Relaxed structures from a DFT study of interstitial Mn in SiC (P63mc)

They can include metastable forms and reference structures, such as a clean host or a free molecule. Learned potentials proposed many of the starting structures, and made any amorphous part.

A periodic cell (C92MnSi92, charge -1, atomic moments summing to 1.6 μB), relaxed in r2SCAN:
185
Lattice="1.5389 7.9964 10.0772 10.7724 7.9964 0 -9.2335 10.6619 0" pbc="T T T"
Si -0.003 5.335 0.006
Si 3.077 5.334 0.006
Si -4.615 7.994 0.006
Si -3.077 10.661 0.006
Si -4.633 13.319 0.003
Mn -7.763 11.511 1.305
C 1.537 2.804 1.933
C -0.007 5.357 1.891
C 3.089 5.362 1.89
C -4.6 7.981 1.892
C -1.538 8.004 1.886
C 1.54 8.005 1.885
C 4.618 8.007 1.884
C 7.681 7.997 1.884
C -6.04 10.593 1.935
C -3.049 10.66 1.891
C 0.01 10.664 1.884
C 3.081 10.665 1.883
C 6.155 10.664 1.883
C 9.207 10.685 1.884
C -4.604 13.336 1.886
C -1.538 13.325 1.885
C 1.538 13.323 1.883
C 4.624 13.32 1.883
C 7.696 13.332 1.885
C -3.078 15.995 1.885
C -0.009 15.981 1.887
C 3.084 15.955 1.885
C 1.451 18.605 1.908
Si -1.539 4.457 2.516
Si 1.544 4.484 2.527
Si -3.072 7.104 2.515
Si -0.005 7.12 2.512
Si 3.083 7.123 2.513
Si 6.152 7.11 2.511
Si -4.58 9.76 2.528
Si -1.527 9.777 2.515
Si 1.543 9.778 2.512
Si 4.621 9.78 2.511
Si 7.69 9.774 2.514
Si -3.075 12.434 2.516
Si 0.001 12.439 2.513
Si 3.081 12.442 2.511
Si 6.162 12.438 2.513
Si -6.127 12.457 2.547
Si -4.62 15.112 2.516
Si -1.543 15.099 2.514
Si 1.535 15.099 2.515
Si 4.632 15.094 2.517
Si -0.021 17.758 2.524
Si 10.735 9.871 2.578
Si 3.14 17.686 2.579
C 1.54 4.47 4.424
C -0.003 7.116 4.403
C 3.081 7.117 4.404
C -4.592 9.763 4.427
C -1.531 9.776 4.41
C 1.542 9.779 4.403
C 4.62 9.778 4.403
C 7.696 9.774 4.411
C -6.152 12.442 4.431
C -3.078 12.438 4.414
C 0.001 12.441 4.408
C 3.079 12.445 4.403
C 6.158 12.44 4.41
C 9.234 12.44 4.413
C -4.619 15.106 4.411
C -1.541 15.102 4.41
C 1.539 15.107 4.413
C 4.622 15.105 4.415
C 7.699 15.101 4.411
C -3.078 17.77 4.402
C -0.009 17.764 4.418
C 3.085 17.758 4.447
C 1.532 20.447 4.446
Si 0 5.34 5.034
Si -1.538 7.999 5.029
Si 1.537 7.999 5.022
Si 4.621 7.998 5.024
Si -3.07 10.661 5.04
Si 0.004 10.665 5.03
Si 3.081 10.669 5.024
Si 6.157 10.663 5.033
Si -4.616 13.33 5.043
Si -1.541 13.327 5.034
Si 1.54 13.331 5.032
Si 4.619 13.329 5.033
Si 7.697 13.328 5.035
Si -6.155 16.003 5.035
Si -3.079 15.994 5.031
Si -0.004 15.993 5.037
Si 6.164 15.992 5.04
Si -1.541 18.657 5.035
Si 1.536 18.657 5.033
Si 4.633 18.655 5.035
Si 3.081 21.341 5.034
Si 9.228 10.668 5.052
Si 3.081 15.986 5.053
C 1.533 7.996 6.899
C -3.073 10.664 6.928
C 0.001 10.666 6.914
C 3.079 10.673 6.897
C 6.155 10.663 6.919
C -4.612 13.331 6.93
C -1.537 13.329 6.923
C 1.54 13.33 6.92
C 4.617 13.33 6.921
C 7.692 13.327 6.925
C 10.764 13.329 6.919
C -6.151 15.997 6.919
C -3.076 15.994 6.919
C 0 15.993 6.926
C 3.078 15.989 6.936
C 6.155 15.991 6.929
C 9.228 15.993 6.914
C -4.608 18.657 6.898
C -1.539 18.659 6.922
C 1.538 18.658 6.927
C 4.622 18.658 6.929
C -0.007 21.326 6.935
C 3.079 21.331 6.928
Si -0.006 8.889 7.535
Si 3.083 8.889 7.522
Si 1.54 11.55 7.549
Si 4.615 11.55 7.549
Si -7.696 16.878 7.537
Si -1.535 11.552 7.557
Si 7.688 11.551 7.562
Si -3.075 14.22 7.558
Si 0.001 14.217 7.557
Si 3.078 14.212 7.561
Si 6.154 14.216 7.558
Si 9.231 14.218 7.554
Si -4.616 16.886 7.551
Si -1.541 16.883 7.556
Si 1.538 16.882 7.559
Si 4.618 16.882 7.559
Si 7.694 16.883 7.555
Si -3.08 19.547 7.551
Si -0.002 19.547 7.558
Si 6.16 19.549 7.558
Si 3.08 19.55 7.551
Si 1.536 22.215 7.556
Si 4.619 22.218 7.557
C 3.064 8.877 9.323
C -1.536 11.551 9.449
C 1.527 11.564 9.439
C 4.621 11.561 9.44
C 9.229 14.217 9.449
C -4.612 16.867 9.441
C 7.688 16.883 9.448
C 10.741 16.887 9.422
C -3.067 19.548 9.442
C 3.079 19.548 9.447
C 3.064 24.851 9.424
C -3.074 14.214 9.45
C -0.001 14.221 9.45
C 3.077 14.216 9.454
C 6.155 14.218 9.451
C -1.541 16.883 9.45
C 1.538 16.882 9.452
C 4.615 16.882 9.453
C 0.001 19.545 9.452
C 6.157 19.547 9.451
C -1.547 22.211 9.454
C 1.534 22.208 9.45
C 4.618 22.215 9.451
Si 1.489 7.97 9.973
Si 0.008 10.658 10.074
Si 3.073 10.702 10.061
Si -1.537 13.327 10.075
Si 7.691 13.325 10.075
Si -0.004 15.996 10.076
Si 3.076 15.993 10.076
Si 6.154 15.995 10.075
Si 9.224 15.994 10.074
Si -4.585 18.637 10.061
Si 1.54 18.66 10.074
Si 4.617 18.66 10.073
Si 7.698 18.66 10.073
Si -0.006 21.322 10.074
Si 3.078 21.326 10.072
Si 6.158 21.325 10.073
Si 1.531 23.982 10.075
Si 4.616 23.999 10.074

A periodic cell (C92MnSi92, charge -2, atomic moments summing to 0.9 μB), relaxed in r2SCAN:
185
Lattice="1.5389 7.9964 10.0772 10.7724 7.9964 0 -9.2335 10.6619 0" pbc="T T T"
Si -1.52 2.656 0.001
Si 0.001 5.331 0.003
Si 3.076 5.332 0.002
Si 6.151 5.329 -0.001
Si -4.616 7.999 0.004
Si 7.689 7.998 0.001
Si -3.078 10.665 0.004
Si -4.638 13.318 0.005
Si -0.003 15.991 0
Si 3.078 16.012 0
Mn -7.708 11.535 1.282
C 1.532 2.814 1.929
C -0.007 5.36 1.888
C 3.087 5.364 1.887
C -4.597 7.979 1.89
C -1.54 8.007 1.884
C 1.538 8.007 1.88
C 4.614 8.011 1.879
C 7.671 7.993 1.887
C -6.04 10.581 1.923
C -3.05 10.658 1.89
C 0.011 10.665 1.879
C 3.082 10.67 1.877
C 6.159 10.666 1.882
C 9.222 10.67 1.887
C -4.609 13.333 1.888
C -1.542 13.32 1.885
C 1.539 13.328 1.881
C 4.625 13.328 1.882
C 7.702 13.326 1.885
C -3.082 15.993 1.886
C -0.016 15.973 1.887
C 3.081 15.975 1.887
C 1.427 18.578 1.877
Si -1.53 4.443 2.515
Si 1.542 4.477 2.524
Si -3.071 7.101 2.514
Si -0.006 7.121 2.511
Si 3.082 7.124 2.51
Si 6.145 7.109 2.51
Si -4.591 9.761 2.522
Si -1.526 9.78 2.515
Si 1.546 9.781 2.508
Si 4.622 9.783 2.508
Si 7.697 9.769 2.512
Si -6.145 12.448 2.541
Si -3.082 12.432 2.516
Si 0.001 12.441 2.509
Si 3.082 12.447 2.506
Si 6.162 12.441 2.51
Si -4.626 15.107 2.515
Si -1.546 15.095 2.514
Si 1.536 15.11 2.511
Si 4.625 15.109 2.512
Si -0.017 17.758 2.512
Si 10.768 9.818 2.555
Si 3.098 17.737 2.574
C 1.537 4.469 4.424
C -0.006 7.113 4.401
C 3.078 7.117 4.401
C -4.593 9.76 4.426
C -1.532 9.774 4.411
C 1.542 9.78 4.398
C 4.619 9.779 4.399
C 7.693 9.77 4.409
C -6.152 12.44 4.429
C -3.078 12.435 4.415
C 0.001 12.442 4.405
C 3.08 12.449 4.398
C 6.158 12.442 4.406
C 9.234 12.439 4.413
C -4.62 15.105 4.412
C -1.545 15.098 4.411
C 1.536 15.106 4.41
C 4.62 15.107 4.411
C 7.699 15.1 4.411
C -3.081 17.765 4.402
C -0.022 17.756 4.417
C 3.075 17.761 4.446
C 1.528 20.435 4.434
Si -0.001 5.338 5.037
Si -1.539 7.997 5.032
Si 1.534 7.999 5.02
Si 4.62 7.997 5.021
Si -3.072 10.658 5.04
Si 0.004 10.665 5.028
Si 3.08 10.672 5.022
Si 6.157 10.663 5.028
Si 9.229 10.662 5.043
Si -4.619 13.327 5.039
Si -1.541 13.325 5.035
Si 1.539 13.332 5.031
Si 4.619 13.332 5.032
Si 7.698 13.326 5.036
Si -6.158 16.001 5.034
Si -3.082 15.992 5.034
Si -0.007 15.992 5.037
Si 3.077 15.989 5.045
Si 6.162 15.991 5.039
Si -1.544 18.652 5.035
Si 1.526 18.652 5.029
Si 4.626 18.653 5.028
Si 3.076 21.334 5.025
C 1.53 7.991 6.89
C -3.072 10.666 6.929
C 0.001 10.665 6.911
C 3.077 10.67 6.895
C 6.155 10.666 6.913
C -4.613 13.331 6.928
C -1.536 13.329 6.924
C 1.54 13.329 6.919
C 4.616 13.329 6.919
C 7.692 13.328 6.926
C 10.765 13.328 6.923
C -6.152 15.994 6.917
C -3.076 15.993 6.922
C -0.001 15.992 6.928
C 3.077 15.99 6.931
C 6.155 15.991 6.928
C 9.229 15.994 6.918
C -4.612 18.656 6.894
C -1.542 18.66 6.922
C 1.535 18.659 6.926
C 4.621 18.66 6.925
C -0.007 21.326 6.93
C 3.077 21.328 6.923
Si 0.001 8.888 7.54
Si 3.074 8.883 7.529
Si 1.541 11.548 7.55
Si 4.614 11.548 7.549
Si -7.694 16.881 7.544
Si 3.078 19.549 7.549
Si -3.083 19.55 7.546
Si -1.532 11.552 7.558
Si 7.689 11.55 7.561
Si -3.076 14.218 7.558
Si 0.003 14.217 7.556
Si 3.078 14.214 7.557
Si 6.153 14.216 7.557
Si 9.232 14.218 7.557
Si -4.619 16.886 7.551
Si -1.541 16.885 7.556
Si 1.538 16.884 7.554
Si 4.616 16.884 7.554
Si 7.694 16.883 7.555
Si -0.003 19.547 7.556
Si 6.158 19.549 7.555
Si 1.537 22.213 7.555
Si 4.616 22.216 7.556
C 3.061 8.866 9.314
C 1.531 11.564 9.436
C 4.624 11.564 9.434
C 0.001 14.222 9.45
C 6.154 14.221 9.449
C -4.609 16.87 9.439
C 1.538 16.886 9.448
C 4.615 16.886 9.447
C 7.689 16.886 9.447
C 10.74 16.89 9.423
C 0.002 19.546 9.449
C -3.056 19.555 9.431
C 3.082 19.551 9.446
C 6.161 19.552 9.448
C 1.532 22.208 9.449
C 3.069 24.857 9.427
C -1.53 11.552 9.451
C -3.071 14.216 9.45
C 3.077 14.219 9.45
C 9.229 14.216 9.451
C -1.538 16.885 9.45
C -1.547 22.211 9.453
C 4.618 22.218 9.45
Si 12.251 15.973 10.024
Si 3.082 10.692 10.065
Si -1.534 13.327 10.075
Si -0.002 15.997 10.075
Si 3.077 15.996 10.071
Si 6.154 15.998 10.071
Si -4.575 18.653 10.05
Si 1.542 18.664 10.069
Si 4.621 18.664 10.068
Si 7.702 18.663 10.072
Si -0.007 21.323 10.074
Si 3.078 21.331 10.071
Si 6.158 21.331 10.072

A periodic cell (C92MnSi92, atomic moments summing to 2.5 μB), relaxed in r2SCAN:
185
Lattice="1.5389 7.9964 10.0772 10.7724 7.9964 0 -9.2335 10.6619 0" pbc="T T T"
Si -3.076 5.33 0
Si 6.151 5.33 0.001
Si -0.01 5.351 0.005
Si 3.082 5.35 0.004
Si -4.604 7.982 0.007
Si -1.54 8.001 0.001
Si 1.537 8.001 0
Si 4.612 8.002 0
Si 7.67 7.997 0
Si -3.06 10.658 0.006
Si 0.007 10.663 -0.001
Si -4.624 13.324 0.003
Mn -7.724 11.531 1.229
C 1.522 2.778 1.916
C -0.004 5.349 1.891
C 3.086 5.352 1.89
C -4.597 7.978 1.893
C -1.536 8 1.889
C 1.54 8.003 1.887
C 4.617 8.004 1.888
C 7.683 7.996 1.888
C -6.034 10.586 1.935
C -3.047 10.658 1.892
C 0.01 10.662 1.887
C 3.08 10.664 1.886
C 6.151 10.663 1.886
C 9.203 10.68 1.882
C -4.604 13.332 1.886
C -1.537 13.324 1.886
C 1.539 13.324 1.885
C 4.622 13.322 1.885
C 7.696 13.329 1.887
C -3.079 15.994 1.888
C -0.006 15.982 1.887
C 3.082 15.964 1.885
C 1.451 18.621 1.886
Si -1.543 4.457 2.519
Si 1.544 4.482 2.534
Si -3.069 7.101 2.519
Si -0.001 7.118 2.517
Si 3.081 7.12 2.517
Si 6.149 7.108 2.518
Si -4.566 9.75 2.54
Si -1.523 9.774 2.518
Si 1.544 9.777 2.515
Si 4.616 9.778 2.515
Si 7.681 9.773 2.518
Si -3.07 12.431 2.52
Si 0.003 12.438 2.515
Si 3.081 12.44 2.514
Si 6.16 12.438 2.516
Si -4.617 15.109 2.519
Si -1.543 15.097 2.518
Si 1.535 15.097 2.518
Si 4.632 15.094 2.519
Si -0.025 17.753 2.531
Si 10.711 9.85 2.583
Si -6.109 12.443 2.553
Si 3.137 17.695 2.576
C 1.538 4.458 4.424
C -0.002 7.111 4.41
C 3.079 7.113 4.411
C -4.594 9.761 4.431
C -1.532 9.774 4.412
C 1.542 9.776 4.409
C 4.618 9.776 4.41
C 7.693 9.772 4.413
C -6.152 12.439 4.429
C -3.077 12.435 4.416
C 0.001 12.44 4.409
C 3.078 12.442 4.409
C 6.157 12.439 4.411
C 9.233 12.438 4.414
C -4.618 15.103 4.413
C -1.541 15.101 4.412
C 1.538 15.106 4.413
C 4.62 15.106 4.415
C 7.698 15.099 4.413
C -3.08 17.769 4.41
C -0.011 17.762 4.42
C 3.081 17.762 4.439
C 1.53 20.44 4.442
Si -0.003 5.335 5.037
Si -1.54 7.997 5.032
Si 1.537 7.998 5.028
Si 4.619 7.997 5.031
Si -3.069 10.659 5.045
Si 0.002 10.664 5.03
Si 3.079 10.667 5.03
Si 6.155 10.664 5.034
Si -4.612 13.328 5.045
Si -1.539 13.325 5.037
Si 1.538 13.33 5.033
Si 4.618 13.329 5.034
Si 7.695 13.327 5.038
Si -6.154 15.997 5.036
Si -3.078 15.991 5.034
Si -0.004 15.989 5.041
Si 6.163 15.988 5.044
Si -1.542 18.656 5.039
Si 1.532 18.652 5.039
Si 4.632 18.653 5.04
Si 3.081 21.333 5.04
Si 9.222 10.667 5.054
Si 3.079 15.983 5.051
C 1.533 7.995 6.915
C -3.074 10.663 6.931
C -0.002 10.666 6.915
C 3.077 10.669 6.917
C 6.156 10.663 6.921
C -4.613 13.329 6.931
C -1.538 13.328 6.925
C 1.537 13.332 6.92
C 4.617 13.332 6.921
C 7.693 13.327 6.927
C 10.765 13.326 6.921
C -6.152 15.993 6.92
C -3.075 15.992 6.921
C -0.001 15.993 6.928
C 3.077 15.989 6.933
C 6.155 15.991 6.931
C 9.226 15.992 6.917
C -4.611 18.656 6.917
C -1.538 18.659 6.924
C 1.538 18.657 6.927
C 4.621 18.657 6.929
C -0.006 21.325 6.935
C 3.078 21.327 6.928
Si -0.014 8.891 7.534
Si 3.08 8.885 7.525
Si 1.531 11.557 7.542
Si 4.621 11.557 7.543
Si -7.697 16.87 7.536
Si -4.614 16.876 7.548
Si -3.072 19.549 7.549
Si -1.539 11.553 7.557
Si 7.691 11.552 7.562
Si -3.075 14.217 7.559
Si -0.001 14.219 7.558
Si 3.077 14.215 7.559
Si 6.155 14.218 7.559
Si 9.231 14.217 7.555
Si -1.539 16.882 7.557
Si 1.538 16.881 7.559
Si 4.617 16.88 7.56
Si 7.691 16.882 7.558
Si 0 19.546 7.56
Si 3.08 19.547 7.553
Si 6.158 19.548 7.56
Si 1.536 22.211 7.558
Si 4.619 22.213 7.558
C 3.048 8.888 9.377
C 1.51 11.581 9.433
C 4.633 11.577 9.435
C -4.606 16.852 9.44
C 10.724 16.893 9.422
C 3.081 19.548 9.448
C -3.049 19.551 9.44
C 3.062 24.842 9.425
C -1.54 11.552 9.45
C -3.073 14.209 9.452
C -0.006 14.225 9.452
C 3.076 14.219 9.453
C 6.158 14.224 9.452
C 9.228 14.216 9.451
C -1.539 16.882 9.452
C 1.538 16.883 9.453
C 4.613 16.883 9.453
C 7.682 16.885 9.451
C 0.008 19.545 9.453
C 6.156 19.547 9.452
C -1.544 22.211 9.455
C 1.533 22.204 9.451
C 4.618 22.213 9.451
Si 3.07 10.787 10.038
Si 12.19 15.933 9.998
Si -0.007 10.665 10.072
Si -4.507 18.595 10.073
Si 4.617 18.66 10.075
Si 7.693 18.661 10.075
Si -0.004 21.319 10.076
Si 3.078 21.323 10.074
Si 6.157 21.323 10.075
Si 1.525 23.973 10.076
Si 4.616 23.991 10.075

A periodic cell (C92MnSi92, charge +2, atomic moments summing to 0.9 μB), relaxed in r2SCAN:
185
Lattice="1.5389 7.9964 10.0772 10.7724 7.9964 0 -9.2335 10.6619 0" pbc="T T T"
Si -0.001 5.335 0
Si 3.078 5.334 0
Si -4.617 7.994 -0.001
Si -1.542 7.992 0.003
Si 1.537 7.993 0.006
Si 4.617 7.993 0.003
Si 7.693 7.996 -0.001
Si -3.077 10.657 0.002
Si -0.003 10.655 0.005
Si 3.074 10.655 0.004
Si -1.533 13.327 0
Si 1.537 13.318 0
Si 4.618 13.318 0
Si -0.001 15.993 0
C 1.538 2.655 1.914
C -0.001 5.329 1.891
C 3.078 5.328 1.891
C -4.623 7.998 1.89
C -1.542 7.993 1.891
C 1.538 7.993 1.893
C 4.617 7.995 1.891
C 7.698 8 1.89
C -6.166 10.666 1.915
C -3.08 10.661 1.892
C -0.004 10.656 1.892
C 3.072 10.656 1.891
C 6.14 10.66 1.887
C 9.153 10.709 1.852
C -1.522 13.329 1.888
C 1.538 13.309 1.888
C 4.618 13.31 1.888
C 7.681 13.337 1.885
C -4.537 13.373 1.852
C 3.077 15.898 1.854
C -3.066 16.004 1.886
C 0.005 15.994 1.891
C 1.547 18.663 1.914
Si 10.615 9.864 2.439
Si -5.999 12.529 2.438
Si 3.076 17.587 2.441
Si -1.557 4.479 2.52
Si 1.538 4.461 2.538
Si -3.08 7.111 2.521
Si -0.001 7.111 2.522
Si 3.077 7.111 2.522
Si 6.156 7.113 2.522
Si -4.603 9.763 2.539
Si -1.537 9.767 2.522
Si 1.536 9.769 2.523
Si 4.607 9.77 2.523
Si 7.655 9.771 2.522
Si -3.038 12.434 2.52
Si 0.004 12.427 2.523
Si 3.077 12.427 2.525
Si 6.153 12.432 2.523
Si -4.599 15.14 2.519
Si -1.537 15.105 2.522
Si 1.517 15.068 2.523
Si 4.638 15.068 2.523
Si -0.016 17.761 2.539
Mn 3.077 19.545 3.28
C 1.539 4.459 4.422
C 0 7.111 4.415
C 3.078 7.11 4.416
C -4.604 9.763 4.422
C -1.536 9.771 4.416
C 1.538 9.772 4.417
C 4.616 9.772 4.417
C 7.694 9.772 4.413
C -6.162 12.434 4.421
C -3.079 12.436 4.41
C -0.001 12.437 4.417
C 3.077 12.436 4.419
C 6.155 12.438 4.417
C 9.235 12.438 4.411
C -4.619 15.104 4.411
C -1.543 15.101 4.415
C 1.537 15.104 4.414
C 4.616 15.103 4.414
C 7.697 15.101 4.415
C -3.084 17.768 4.415
C -0.017 17.76 4.424
C 3.076 17.775 4.422
C 1.544 20.43 4.421
Si -0.007 5.344 5.045
Si -1.538 7.996 5.042
Si 1.539 7.998 5.041
Si 4.614 7.998 5.041
Si -3.064 10.659 5.044
Si 0.002 10.66 5.042
Si 3.076 10.659 5.041
Si 6.15 10.664 5.043
Si 9.217 10.67 5.04
Si -4.6 13.335 5.04
Si -1.537 13.327 5.041
Si 1.539 13.32 5.043
Si 4.614 13.321 5.043
Si 7.691 13.327 5.041
Si -6.149 16.005 5.045
Si -3.076 15.994 5.043
Si -0.008 15.979 5.047
Si 3.077 15.972 5.044
Si 6.163 15.978 5.047
Si -1.555 18.657 5.047
Si 1.483 18.626 5.088
Si 4.669 18.626 5.088
Si 3.076 21.385 5.086
C 1.54 7.998 6.93
C -3.08 10.659 6.927
C 0 10.662 6.932
C 3.078 10.663 6.931
C 6.157 10.661 6.931
C -4.623 13.321 6.92
C -1.543 13.327 6.926
C 1.538 13.327 6.93
C 4.618 13.327 6.93
C 7.699 13.328 6.926
C 10.773 13.329 6.93
C -6.155 15.994 6.932
C -3.081 15.993 6.929
C -0.004 15.989 6.931
C 3.076 15.996 6.925
C 6.156 15.989 6.931
C 9.235 15.993 6.929
C -4.618 18.659 6.93
C -1.542 18.657 6.931
C 1.533 18.653 6.947
C 4.616 18.653 6.946
C 0.008 21.319 6.921
C 3.076 21.324 6.944
Si 7.699 11.554 7.549
Si 0 8.884 7.557
Si 3.078 8.887 7.552
Si -1.543 11.551 7.552
Si 1.54 11.551 7.557
Si 4.616 11.551 7.556
Si -3.079 14.216 7.555
Si -0.003 14.211 7.56
Si 3.078 14.211 7.559
Si 6.158 14.212 7.56
Si 9.234 14.219 7.559
Si -7.696 16.886 7.558
Si -4.615 16.885 7.558
Si -1.542 16.878 7.562
Si 1.533 16.869 7.57
Si 4.619 16.869 7.57
Si 7.697 16.878 7.561
Si -3.08 19.545 7.558
Si -0.01 19.547 7.569
Si 3.075 19.543 7.57
Si 6.162 19.544 7.566
Si 1.535 22.22 7.566
Si 4.621 22.213 7.559
C -1.553 11.556 9.442
C -3.085 14.215 9.45
C -1.524 22.218 9.439
C 4.617 22.197 9.445
C 3.078 8.887 9.454
C 4.618 11.55 9.458
C 1.54 11.551 9.459
C -0.003 14.213 9.454
C 3.078 14.214 9.453
C 6.158 14.212 9.454
C 9.238 14.219 9.453
C -4.619 16.883 9.459
C -1.542 16.879 9.456
C 1.537 16.875 9.458
C 4.615 16.875 9.458
C 7.694 16.879 9.455
C 10.774 16.883 9.459
C -3.079 19.546 9.46
C -0.002 19.546 9.458
C 3.074 19.54 9.457
C 6.151 19.542 9.454
C 1.542 22.213 9.456
C 3.08 24.88 9.459
Si -0.02 10.675 10.039
Si -3.056 21.335 10.038
Si 4.617 23.967 10.041
Si 1.546 8.002 10.063
Si 3.078 10.657 10.063
Si -1.545 13.331 10.073
Si 7.701 13.332 10.072
Si -4.624 18.663 10.064
Si 7.688 18.655 10.075

A periodic cell (C48MnSi48, charge +1), relaxed in r2SCAN:
97
Lattice="0 0 10.0772 9.2335 5.3309 0 0 10.6619 0" pbc="T T T"
Si 1.525 2.646 0.026
Si 0.005 5.324 0.005
Si 3.085 5.349 0.027
Si 6.164 5.325 0.003
Si 3.087 10.653 0.004
Si 4.647 13.309 0.028
C 1.537 2.653 1.907
C 0.007 5.324 1.896
C 3.084 5.335 1.907
C 6.163 5.324 1.894
C 1.544 7.996 1.884
C 4.626 7.995 1.884
C 7.694 7.988 1.885
C 0.004 10.649 1.885
C 6.168 10.649 1.884
C 3.087 10.654 1.896
C 4.634 13.314 1.908
C 7.709 13.319 1.885
Si 1.541 4.437 2.519
Si 4.626 4.437 2.517
Si 0.012 7.102 2.518
Si 3.084 7.127 2.498
Si 6.156 7.101 2.518
Si 9.217 7.087 2.497
Si 1.543 9.77 2.518
Si 4.628 9.769 2.519
Si 7.702 9.76 2.519
Si 3.084 12.427 2.519
Si 6.185 12.418 2.497
Si 7.699 15.092 2.518
C 1.533 4.444 4.413
C 4.637 4.442 4.411
C 0.023 7.103 4.415
C 6.148 7.102 4.416
C 9.165 7.058 4.388
C 3.085 7.188 4.389
C 1.537 9.778 4.415
C 4.633 9.777 4.416
C 7.707 9.753 4.416
C 3.086 12.415 4.412
C 6.239 12.388 4.389
C 7.696 15.084 4.415
Si 1.401 2.572 4.978
Si 3.086 5.493 4.979
Si 1.534 8.018 5.046
Si 4.637 8.017 5.046
Si 7.671 7.988 5.045
Si 6.181 10.63 5.046
Si 4.772 13.237 4.979
Si 7.734 13.318 5.045
Si 9.224 15.961 5.046
Si 0.001 5.328 5.052
Si 6.17 5.327 5.051
Si 3.086 10.647 5.052
Mn 3.087 3.546 5.669
C 1.539 2.653 6.934
C 0.003 5.325 6.933
C 3.084 5.332 6.933
C 6.167 5.327 6.932
C 1.547 7.992 6.929
C 4.625 7.994 6.929
C 7.7 7.986 6.928
C 0.005 10.654 6.928
C 3.085 10.651 6.932
C 6.167 10.653 6.929
C 4.634 13.316 6.933
C 7.707 13.319 6.928
Si 0 3.554 7.563
Si 1.535 6.216 7.563
Si 4.637 6.217 7.563
Si 7.704 6.212 7.567
Si 0.01 8.878 7.566
Si 3.087 8.879 7.565
Si 6.165 8.878 7.565
Si 1.549 11.531 7.564
Si 4.623 11.53 7.563
Si 7.703 11.544 7.565
Si 6.176 14.217 7.563
Si 3.085 3.546 7.737
C 0.007 3.546 9.459
C 3.087 3.548 9.543
C 1.547 6.214 9.46
C 4.624 6.215 9.459
C 7.704 6.213 9.457
C 0.009 8.878 9.452
C 3.087 8.879 9.456
C 6.164 8.88 9.452
C 1.547 11.543 9.46
C 4.628 11.545 9.46
C 7.704 11.544 9.456
C 6.166 14.208 9.46
Si 1.545 7.995 10.076
Si 4.627 7.996 10.076
Si 7.696 7.989 10.076
Si 0.005 10.65 10.076
Si 6.168 10.651 10.076
Si 7.708 13.32 10.076

A periodic cell (C48MnSi48, charge +3, net moment 2 μB), relaxed in HSE06:
97
Lattice="0 0 10.0772 9.2335 5.3309 0 0 10.6619 0" pbc="T T T"
C 1.544 7.879 1.85
C 7.605 8.042 1.85
C 4.717 13.374 1.844
C 1.54 2.629 1.933
C 0 5.301 1.892
C 3.09 5.3 1.892
C 6.184 5.338 1.893
C 4.601 7.994 1.892
C 0.048 10.678 1.941
C 3.056 10.664 1.934
C 6.145 10.671 1.892
C 7.724 13.332 1.893
Si 9.063 7.214 2.433
Si 1.555 9.556 2.433
Si 3.259 12.533 2.403
Si 1.543 4.449 2.548
Si 4.647 4.466 2.524
Si 3.1 7.063 2.525
Si 6.121 7.103 2.526
Si 4.634 9.757 2.548
Si 7.676 9.799 2.525
Si 6.201 12.436 2.524
Si 9.221 12.395 2.526
Si 7.697 15.094 2.551
Mn 1.582 11.565 3.33
C 0.025 1.753 4.401
C 4.615 4.431 4.413
C 1.546 4.458 4.429
C 0.005 7.107 4.415
C 3.085 7.108 4.415
C 6.167 7.096 4.415
C 1.541 9.791 4.401
C 4.643 9.755 4.429
C 7.708 9.763 4.415
C 3.058 12.416 4.396
C 6.154 12.427 4.413
C 7.683 15.087 4.431
Si 4.644 13.332 5.049
Si 1.535 2.743 5.108
Si 3.092 5.334 5.057
Si 6.152 5.324 5.057
Si 1.545 7.967 5.051
Si 4.629 7.977 5.057
Si 7.682 8 5.05
Si 3.152 10.603 5.107
Si 6.175 10.655 5.056
Si 9.232 10.665 5.058
Si 7.696 13.311 5.057
Si 9.175 15.947 5.104
C 0.003 5.323 6.935
C 3.088 5.323 6.934
C 6.161 5.326 6.934
C 1.545 7.998 6.928
C 4.622 7.986 6.935
C 7.709 7.984 6.928
C 6.164 10.658 6.934
C 4.615 13.315 6.926
C 7.703 13.317 6.934
C 1.545 2.659 6.952
C 0.004 10.653 6.953
C 3.085 10.653 6.952
Si 0.001 3.555 7.572
Si 3.091 3.555 7.57
Si 1.547 6.205 7.553
Si 4.625 6.212 7.57
Si 7.694 6.212 7.572
Si 0.003 8.871 7.572
Si 3.089 8.867 7.572
Si 6.157 8.881 7.553
Si 1.544 11.541 7.564
Si 4.634 11.543 7.57
Si 7.702 11.544 7.571
Si 6.17 14.212 7.553
C 1.548 6.198 9.442
C 6.151 8.886 9.442
C 6.179 14.218 9.441
C 0.008 3.543 9.469
C 3.087 3.543 9.466
C 4.626 6.213 9.464
C 7.709 6.216 9.47
C 0.014 8.882 9.47
C 3.082 8.88 9.469
C 1.55 11.545 9.456
C 4.622 11.546 9.466
C 7.703 11.545 9.464
Si 1.546 7.961 10.037
Si 7.677 8.003 10.037
Si 4.65 13.335 10.031
Si 1.547 2.649 10.06
Si 0.006 5.323 10.076
Si 3.087 5.323 10.075
Si 6.165 5.326 10.076
Si 4.623 7.988 10.076
Si 0.021 10.663 10.066
Si 3.077 10.66 10.061
Si 6.163 10.657 10.075
Si 7.705 13.321 10.076
